Relaxed structures: F-43m BeTe(100) on Fm-3m PrN(100)

4 cells of BeTe(100) on 5 of PrN(100), with [01-1] along [01-3]; the film is strained by +3.0% and +3.0% in the plane and −2.6% along its normal. The learned potential PET-MAD placed the film on the substrate, for up to three pairs of terminations. DFT then relaxed up to 6 Å on each side of the interface, with the rest of the substrate held and the rest of the film rigid, and the same atoms of each slab alone.

The interface (28 Be, 45 N, 45 Pr and 28 Te atoms), relaxed in r2SCAN+rVV10:
146
Lattice="3.6786 7.3572 0 -7.3572 3.6786 0 0 0 53.76" pbc="T T F"
Pr 0.002 0.002 6.678
Pr -3.677 3.68 6.678
Pr 0.002 3.68 6.678
Pr -3.677 7.359 6.678
Pr 0.002 7.359 6.678
N -1.843 1.831 6.786
N -5.522 5.51 6.786
N -1.843 5.51 6.786
N 1.835 5.51 6.786
N -1.843 9.188 6.786
N -0.002 0.002 9.153
Pr -1.838 1.839 9.243
N -3.681 3.681 9.153
N -0.002 3.681 9.153
Pr -5.516 5.518 9.243
Pr -1.838 5.518 9.243
Pr 1.841 5.518 9.243
N -3.681 7.36 9.153
N -0.002 7.36 9.153
Pr -1.838 9.196 9.243
Pr 0 0 11.876
N -1.839 1.839 11.876
Pr -3.679 3.679 11.876
Pr 0 3.679 11.876
N -5.518 5.518 11.876
N -1.839 5.518 11.876
N 1.839 5.518 11.876
Pr -3.679 7.357 11.876
Pr 0 7.357 11.876
N -1.839 9.197 11.876
N 0 0 14.477
Pr -1.839 1.839 14.477
N -3.679 3.679 14.477
N 0 3.679 14.477
Pr -5.518 5.518 14.477
Pr -1.839 5.518 14.477
Pr 1.839 5.518 14.477
N -3.679 7.357 14.477
N 0 7.357 14.477
Pr -1.839 9.197 14.477
Pr 0 0 17.078
N -1.839 1.839 17.078
Pr -3.679 3.679 17.078
Pr 0 3.679 17.078
N -5.518 5.518 17.078
N -1.839 5.518 17.078
N 1.839 5.518 17.078
Pr -3.679 7.357 17.078
Pr 0 7.357 17.078
N -1.839 9.197 17.078
N 0 0 19.68
Pr -1.839 1.839 19.68
N -3.679 3.679 19.68
N 0 3.679 19.68
Pr -5.518 5.518 19.68
Pr -1.839 5.518 19.68
Pr 1.839 5.518 19.68
N -3.679 7.357 19.68
N 0 7.357 19.68
Pr -1.839 9.197 19.68
Pr 0 0 22.281
N -1.839 1.839 22.281
Pr -3.679 3.679 22.281
Pr 0 3.679 22.281
N -5.518 5.518 22.281
N -1.839 5.518 22.281
N 1.839 5.518 22.281
Pr -3.679 7.357 22.281
Pr 0 7.357 22.281
N -1.839 9.197 22.281
Pr -1.839 1.839 24.869
N 0.038 3.65 24.931
N -7.295 3.692 24.928
N -3.737 3.666 24.929
Pr -5.53 5.502 24.916
Pr 1.862 5.471 24.863
Pr -1.861 5.565 24.863
N -0.036 7.386 24.932
Pr -1.825 9.213 24.916
N -3.677 7.358 24.98
N -1.814 5.41 27.211
N 1.824 5.628 27.211
N -1.834 1.841 27.259
Pr -0.101 3.753 27.437
Pr 0.101 7.277 27.436
Pr -3.574 3.689 27.499
Pr 3.576 7.348 27.5
Pr -3.678 7.361 27.571
N -5.474 5.54 27.67
N -1.872 9.178 27.67
Be -5.78 5.758 29.207
Be -1.565 8.96 29.207
Te 1.894 4.402 30.379
Te -1.877 6.64 30.378
Te 0.012 0.811 30.579
Te -3.674 2.873 30.578
Be 0.009 5.521 31.723
Be -1.83 1.843 31.884
Be -3.669 7.361 31.905
Be -5.508 3.682 31.995
Te -0.915 3.718 33.205
Te 0.935 7.323 33.205
Te -4.565 5.532 33.305
Te -2.772 9.189 33.305
Be 0.927 2.78 34.624
Be -2.737 4.602 34.643
Be 2.758 6.441 34.643
Be -0.906 8.262 34.624
Te 0.01 0.923 36.012
Te -3.669 2.763 36.012
Te 1.849 4.602 36.012
Te -1.829 6.441 36.012
Be -1.829 1.843 37.386
Be -5.508 3.683 37.386
Be 0.01 5.522 37.386
Be -3.669 7.361 37.386
Te -0.91 3.683 38.761
Te -4.588 5.522 38.761
Te 0.93 7.361 38.761
Te -2.749 9.2 38.761
Be 0.93 2.763 40.135
Be -2.749 4.602 40.135
Be 2.769 6.441 40.135
Be -0.91 8.281 40.135
Te 0.01 0.923 41.51
Te -3.669 2.763 41.51
Te 1.849 4.602 41.51
Te -1.829 6.441 41.51
Be -1.829 1.843 42.884
Be -5.508 3.683 42.884
Be 0.01 5.522 42.884
Be -3.669 7.361 42.884
Te -0.911 3.677 44.248
Te -4.585 5.529 44.249
Te 0.933 7.368 44.249
Te -2.75 9.195 44.248
Be 0.927 2.763 45.657
Be -2.75 4.604 45.655
Be 2.768 6.443 45.655
Be -0.912 8.28 45.657
Be -1.832 1.85 47.041
Be -3.671 7.368 47.041
Te 0.159 0.849 47.092
Te -3.825 2.841 47.09
Te 1.693 4.681 47.09
Te -1.681 6.367 47.092

The strained slab of F-43m BeTe(100) alone (28 Be and 28 Te atoms), relaxed in r2SCAN+rVV10:
56
Lattice="3.6786 7.3572 0 -7.3572 3.6786 0 0 0 30.24" pbc="T T F"
Te -0.062 0.771 6.766
Be 0.937 2.762 6.76
Te -3.589 2.915 6.765
Te 1.929 4.755 6.765
Te -1.902 6.289 6.767
Be -0.903 8.279 6.766
Be -1.825 1.844 8.221
Be -5.505 3.682 8.222
Be 0.013 5.521 8.222
Be -3.665 7.362 8.222
Te -0.901 3.679 9.621
Te -4.589 5.523 9.621
Te 0.929 7.363 9.62
Te -2.74 9.197 9.622
Be 0.933 2.762 10.994
Be -2.745 4.601 10.993
Be 2.773 6.441 10.993
Be -0.905 8.28 10.994
Te 0.014 0.922 12.367
Te -3.664 2.761 12.367
Te 1.854 4.601 12.367
Te -1.825 6.44 12.367
Be -1.825 1.842 13.741
Be -5.504 3.681 13.741
Be 0.014 5.52 13.741
Be -3.664 7.36 13.741
Te -0.905 3.681 15.116
Te -4.584 5.52 15.116
Te 0.934 7.36 15.116
Te -2.745 9.199 15.116
Be 0.934 2.761 16.49
Be -2.745 4.601 16.49
Be 2.773 6.44 16.49
Be -0.905 8.279 16.49
Te 0.014 0.922 17.864
Te -3.664 2.761 17.864
Te 1.854 4.601 17.864
Te -1.825 6.44 17.864
Be -1.825 1.842 19.239
Be -5.504 3.681 19.239
Be 0.014 5.52 19.239
Be -3.664 7.36 19.239
Te -0.906 3.676 20.603
Te -4.581 5.527 20.604
Te 0.937 7.367 20.604
Te -2.746 9.194 20.603
Be 0.932 2.761 22.012
Be -2.746 4.602 22.01
Be 2.772 6.442 22.01
Be -0.908 8.279 22.012
Te 0.163 0.847 23.447
Be -1.828 1.849 23.396
Te -3.821 2.84 23.445
Te 1.697 4.679 23.445
Te -1.677 6.365 23.447
Be -3.667 7.367 23.396

The interface (28 Be, 45 N, 45 Pr and 28 Te atoms), relaxed in r2SCAN+rVV10:
146
Lattice="3.6786 7.3572 0 -7.3572 3.6786 0 0 0 57.6" pbc="T T F"
Pr 0.002 0.002 7.062
Pr -3.677 3.68 7.062
Pr 0.002 3.68 7.062
Pr -3.677 7.359 7.062
Pr 0.002 7.359 7.062
N -1.843 1.831 7.171
N -5.522 5.51 7.171
N -1.843 5.51 7.171
N 1.835 5.51 7.171
N -1.843 9.188 7.171
N -0.002 0.002 9.537
N -3.681 3.681 9.537
N -0.002 3.681 9.537
N -3.681 7.36 9.537
N -0.002 7.36 9.537
Pr -1.838 1.839 9.628
Pr -5.516 5.518 9.628
Pr -1.838 5.518 9.628
Pr 1.841 5.518 9.628
Pr -1.838 9.196 9.628
Pr 0 0 12.26
N -1.839 1.839 12.26
Pr -3.679 3.679 12.26
Pr 0 3.679 12.26
N -5.518 5.518 12.26
N -1.839 5.518 12.26
N 1.839 5.518 12.26
Pr -3.679 7.357 12.26
Pr 0 7.357 12.26
N -1.839 9.197 12.26
N 0 0 14.862
Pr -1.839 1.839 14.862
N -3.679 3.679 14.862
N 0 3.679 14.862
Pr -5.518 5.518 14.862
Pr -1.839 5.518 14.862
Pr 1.839 5.518 14.862
N -3.679 7.357 14.862
N 0 7.357 14.862
Pr -1.839 9.197 14.862
Pr 0 0 17.463
N -1.839 1.839 17.463
Pr -3.679 3.679 17.463
Pr 0 3.679 17.463
N -5.518 5.518 17.463
N -1.839 5.518 17.463
N 1.839 5.518 17.463
Pr -3.679 7.357 17.463
Pr 0 7.357 17.463
N -1.839 9.197 17.463
N 0 0 20.064
Pr -1.839 1.839 20.064
N -3.679 3.679 20.064
N 0 3.679 20.064
Pr -5.518 5.518 20.064
Pr -1.839 5.518 20.064
Pr 1.839 5.518 20.064
N -3.679 7.357 20.064
N 0 7.357 20.064
Pr -1.839 9.197 20.064
Pr 0 0 22.665
N -1.839 1.839 22.665
Pr -3.679 3.679 22.665
Pr 0 3.679 22.665
N -5.518 5.518 22.665
N -1.839 5.518 22.665
N 1.839 5.518 22.665
Pr -3.679 7.357 22.665
Pr 0 7.357 22.665
N -1.839 9.197 22.665
Pr -1.844 1.837 25.287
N -3.673 3.67 25.316
N 0.002 3.672 25.328
Pr -5.515 5.514 25.281
Pr -1.834 5.508 25.287
Pr 1.835 5.508 25.285
N -3.68 7.347 25.33
N -0.001 7.35 25.332
Pr -1.833 9.191 25.282
N -3.679 11.023 25.333
N -1.817 1.812 27.701
N -5.52 5.46 27.694
N -1.848 5.501 27.718
N 1.813 5.495 27.692
N -1.859 9.159 27.692
Pr -0.001 3.649 27.847
Pr -3.676 3.688 27.842
Pr -3.665 7.34 27.824
Pr -0.007 7.357 27.842
Pr -3.67 11.028 27.81
Te 1.966 4.421 30.839
Te -3.731 1.996 30.901
Be -5.032 2.755 32.647
Be -4.294 7.085 32.625
Be -2.339 1.49 32.663
Be 0.601 4.7 32.66
Te -0.886 3.091 33.781
Te -4.618 4.913 33.75
Te 0.924 6.776 33.88
Te -2.78 8.573 33.858
Be 0.914 2.122 35.202
Be -2.748 4.026 35.174
Be 2.77 5.856 35.254
Be -0.941 7.649 35.25
Te 0.007 0.321 36.614
Te -3.676 2.169 36.575
Te 1.836 3.98 36.588
Te -1.848 5.82 36.606
Be -1.84 1.233 37.973
Be -5.518 3.073 37.973
Be 0 4.912 37.973
Be -3.679 6.751 37.973
Te -0.92 3.073 39.347
Te -4.598 4.912 39.347
Te 0.919 6.751 39.347
Te -2.759 8.591 39.347
Be 0.919 2.153 40.721
Be -2.759 3.992 40.721
Be 2.759 5.832 40.721
Be -0.92 7.671 40.721
Te 0 0.314 42.096
Te -3.679 2.153 42.096
Te 1.839 3.992 42.096
Te -1.84 5.832 42.096
Be -1.84 1.233 43.47
Be -5.518 3.073 43.47
Be 0 4.912 43.47
Be -3.679 6.751 43.47
Te -0.92 3.073 44.845
Te -4.598 4.912 44.845
Te 0.919 6.751 44.845
Te -2.759 8.591 44.845
Be 0.944 2.141 46.21
Be -2.789 4.005 46.213
Be 2.729 5.844 46.213
Be -0.896 7.658 46.21
Te -0.004 0.316 47.6
Te -3.684 2.154 47.603
Te 1.834 3.993 47.603
Te -1.844 5.834 47.6
Be -1.59 1.743 48.797
Be -0.262 4.402 48.799
Be -3.429 7.261 48.797
Be -2.102 9.92 48.799
Te -0.937 3.076 50.527
Te -2.776 8.594 50.527

The strained slab of F-43m BeTe(100) alone (28 Be and 28 Te atoms), relaxed in r2SCAN+rVV10:
56
Lattice="3.6786 7.3572 0 -7.3572 3.6786 0 0 0 33.6" pbc="T T F"
Te -3.672 2.094 6.972
Te 1.846 3.933 6.972
Be -2.334 1.426 8.686
Be -5.01 2.764 8.686
Be 0.508 4.604 8.686
Be -4.172 6.944 8.686
Te -0.913 3.015 9.901
Te -4.592 4.854 9.902
Te 0.926 6.693 9.902
Te -2.752 8.533 9.901
Be 0.914 2.071 11.302
Be -2.741 3.957 11.302
Be 2.777 5.797 11.302
Be -0.925 7.589 11.302
Te 0.005 0.255 12.682
Te -3.673 2.095 12.663
Te 1.845 3.934 12.663
Te -1.834 5.773 12.682
Be -1.834 1.174 14.046
Be -5.513 3.013 14.046
Be 0.005 4.853 14.046
Be -3.674 6.692 14.046
Te -0.915 3.013 15.42
Te -4.593 4.853 15.42
Te 0.925 6.692 15.42
Te -2.754 8.531 15.42
Be 0.924 2.094 16.795
Be -2.754 3.933 16.795
Be 2.764 5.772 16.795
Be -0.915 7.612 16.795
Te 0.005 0.254 18.169
Te -3.674 2.094 18.169
Te 1.844 3.933 18.169
Te -1.834 5.772 18.169
Be -1.834 1.174 19.543
Be -5.513 3.013 19.543
Be 0.005 4.853 19.543
Be -3.674 6.692 19.543
Te -0.915 3.013 20.918
Te -4.593 4.853 20.918
Te 0.925 6.692 20.918
Te -2.754 8.531 20.918
Be 0.949 2.081 22.284
Be -2.783 3.946 22.286
Be 2.735 5.785 22.286
Be -0.891 7.599 22.284
Te 0.001 0.257 23.674
Te -3.679 2.095 23.677
Te 1.839 3.934 23.677
Te -1.838 5.774 23.674
Be -1.585 1.684 24.87
Be -0.257 4.342 24.872
Be -3.424 7.202 24.87
Be -2.097 9.86 24.872
Te -0.932 3.017 26.6
Te -2.771 8.535 26.6
